Relaxed surfaces of TiPdO4 (I41md)

Miller indices refer to the conventional cell with roughly a = 6.4 Å, c = 6.0 Å. A slab's termination, or an adsorbate's site, needn't be the most stable one. Unless it was free, the lattice is the bulk crystal's, which may come from another functional.

A (100) slab (32 O, 8 Pd and 8 Ti atoms), relaxed in r2SCAN:
48
Lattice="6.0445 0 0 0 6.4768 0 0 0 26.9402" pbc="T T F"
O 1.484 0 7.315
O 4.514 0 7.263
Ti 5.993 0 8.277
O 0.053 2.014 8.502
O 2.947 1.996 8.467
O 0.053 4.463 8.502
O 2.947 4.481 8.467
Pd 3.008 0 8.556
Pd 4.527 3.238 8.643
Ti 1.479 3.238 8.815
O 1.447 0 9.822
O 4.588 0 9.799
O 1.567 3.238 10.623
O 4.517 3.238 10.59
Ti 4.52 0 11.622
Pd 1.552 0 11.773
O 3.082 1.282 11.798
O 6.02 1.253 11.846
Pd 0.028 3.238 11.848
O 3.082 5.195 11.798
O 6.02 5.224 11.846
Ti 3.003 3.238 12.061
O 1.544 3.238 13.149
O 4.536 3.238 13.132
O 1.514 0 13.808
O 4.566 0 13.791
Ti 6.025 0 14.879
Pd 3.05 0 15.092
O 0.06 1.956 15.142
O 2.998 1.985 15.095
O 0.06 4.52 15.142
O 2.998 4.492 15.095
Pd 4.574 3.238 15.167
Ti 1.498 3.238 15.318
O 1.495 0 16.35
O 4.59 0 16.317
O 1.565 3.238 17.141
O 4.469 3.238 17.118
Ti 4.502 0 18.125
Pd 1.505 0 18.297
O 3.076 1.224 18.439
Pd 6.03 3.238 18.384
O 3.076 5.252 18.439
O 5.969 1.242 18.474
O 5.969 5.234 18.474
Ti 2.971 3.238 18.663
O 4.506 3.238 19.626
O 1.492 3.238 19.677

A (310) slab (80 O, 20 Pd and 20 Ti atoms), relaxed in r2SCAN:
120
Lattice="6.0445 0 0 0 20.4815 0 0 0 24.9408" pbc="T T F"
O 2.549 17.894 7.222
O 5.937 18.371 7.634
O 5.942 8.24 7.739
O 3.082 8.392 7.857
O 3.206 10.063 7.946
Pd 4.28 17.067 7.938
Pd 3.219 19.551 7.991
O 1.511 3.681 8.193
O 4.41 13.79 8.209
O 4.515 3.66 8.304
Pd 1.494 7.214 8.319
O 1.38 13.855 8.281
O 3.121 6.035 8.404
O 4.321 10.437 8.362
Ti 4.639 7.243 8.499
Ti 1.347 17.069 8.508
O 1.533 0.224 8.568
O 4.596 0.384 8.635
O 6.012 5.918 8.574
O 5.886 16.059 8.576
O 2.833 16.024 8.84
Ti 6.024 19.728 8.832
Ti 2.963 4.2 9.111
Ti 5.866 14.11 9.208
Pd 0.033 4.14 9.422
Pd 2.927 14.169 9.46
O 2.872 12.242 9.877
O 6.034 12.233 9.877
O 1.384 18.212 10.003
O 3 2.316 10.056
O 6.036 2.251 10.105
O 4.588 18.28 10.149
O 1.478 7.655 10.266
O 4.573 7.759 10.257
Pd 4.457 11.089 10.302
Pd 1.56 1.041 10.446
Ti 4.427 1.3 10.414
O 4.499 4.616 10.566
O 1.609 4.658 10.563
Ti 1.412 11.294 10.638
O 0.035 9.95 10.72
O 2.856 9.957 10.67
O 1.366 14.57 10.652
O 4.516 14.553 10.688
O 3.101 20.345 10.829
O 6.027 20.295 10.762
Pd 3.018 8.156 11.427
Ti 3.19 18.447 11.423
Ti 0.008 8.15 11.506
Pd 0.002 18.421 11.478
O 5.979 16.502 11.91
O 3.01 16.573 11.889
O 0.044 6.347 12.152
O 3.018 6.347 12.178
O 1.489 1.629 12.326
O 4.569 1.614 12.326
O 1.603 11.916 12.341
O 4.486 11.904 12.251
Ti 1.556 5.12 12.47
Pd 4.569 5.12 12.47
Pd 1.478 15.361 12.47
Ti 4.447 15.361 12.47
O 1.489 8.612 12.615
O 4.569 8.627 12.615
O 1.603 18.806 12.599
O 4.486 18.819 12.69
O 0.044 3.894 12.789
O 3.018 3.894 12.763
O 5.979 14.221 13.03
O 3.01 14.149 13.051
Ti 0.008 2.091 13.435
Pd 3.018 2.084 13.514
Pd 0.002 12.301 13.463
Ti 3.19 12.276 13.518
O 3.101 10.378 14.111
O 0.035 0.291 14.221
O 6.027 10.427 14.179
O 2.856 0.284 14.271
O 1.366 16.152 14.288
O 4.516 16.169 14.252
Ti 1.412 19.428 14.302
O 1.609 5.583 14.378
O 4.499 5.624 14.375
Ti 4.427 8.94 14.526
Pd 1.56 9.199 14.495
Pd 4.457 19.633 14.639
O 4.573 2.481 14.684
O 1.478 2.586 14.675
O 6.036 7.99 14.836
O 4.588 12.443 14.792
O 3 7.924 14.884
O 1.384 12.51 14.938
O 2.872 18.481 15.064
O 6.034 18.489 15.064
Pd 0.033 6.101 15.519
Pd 2.927 16.554 15.48
Ti 5.866 16.613 15.733
Ti 2.963 6.04 15.83
Ti 6.024 10.994 16.108
O 2.833 14.698 16.1
O 4.596 9.857 16.305
Ti 4.639 2.997 16.442
O 6.012 4.323 16.367
O 1.533 10.017 16.372
Ti 1.347 13.653 16.433
O 5.886 14.663 16.365
O 3.121 4.206 16.537
Pd 1.494 3.026 16.622
O 4.515 6.581 16.637
O 4.321 20.286 16.579
O 1.511 6.56 16.748
O 1.38 16.867 16.66
O 4.41 16.933 16.732
Pd 3.219 11.171 16.95
O 3.206 0.178 16.995
Pd 4.28 13.655 17.002
O 3.082 1.849 17.084
O 5.942 2.001 17.202
O 5.937 12.352 17.307
O 2.549 12.828 17.718
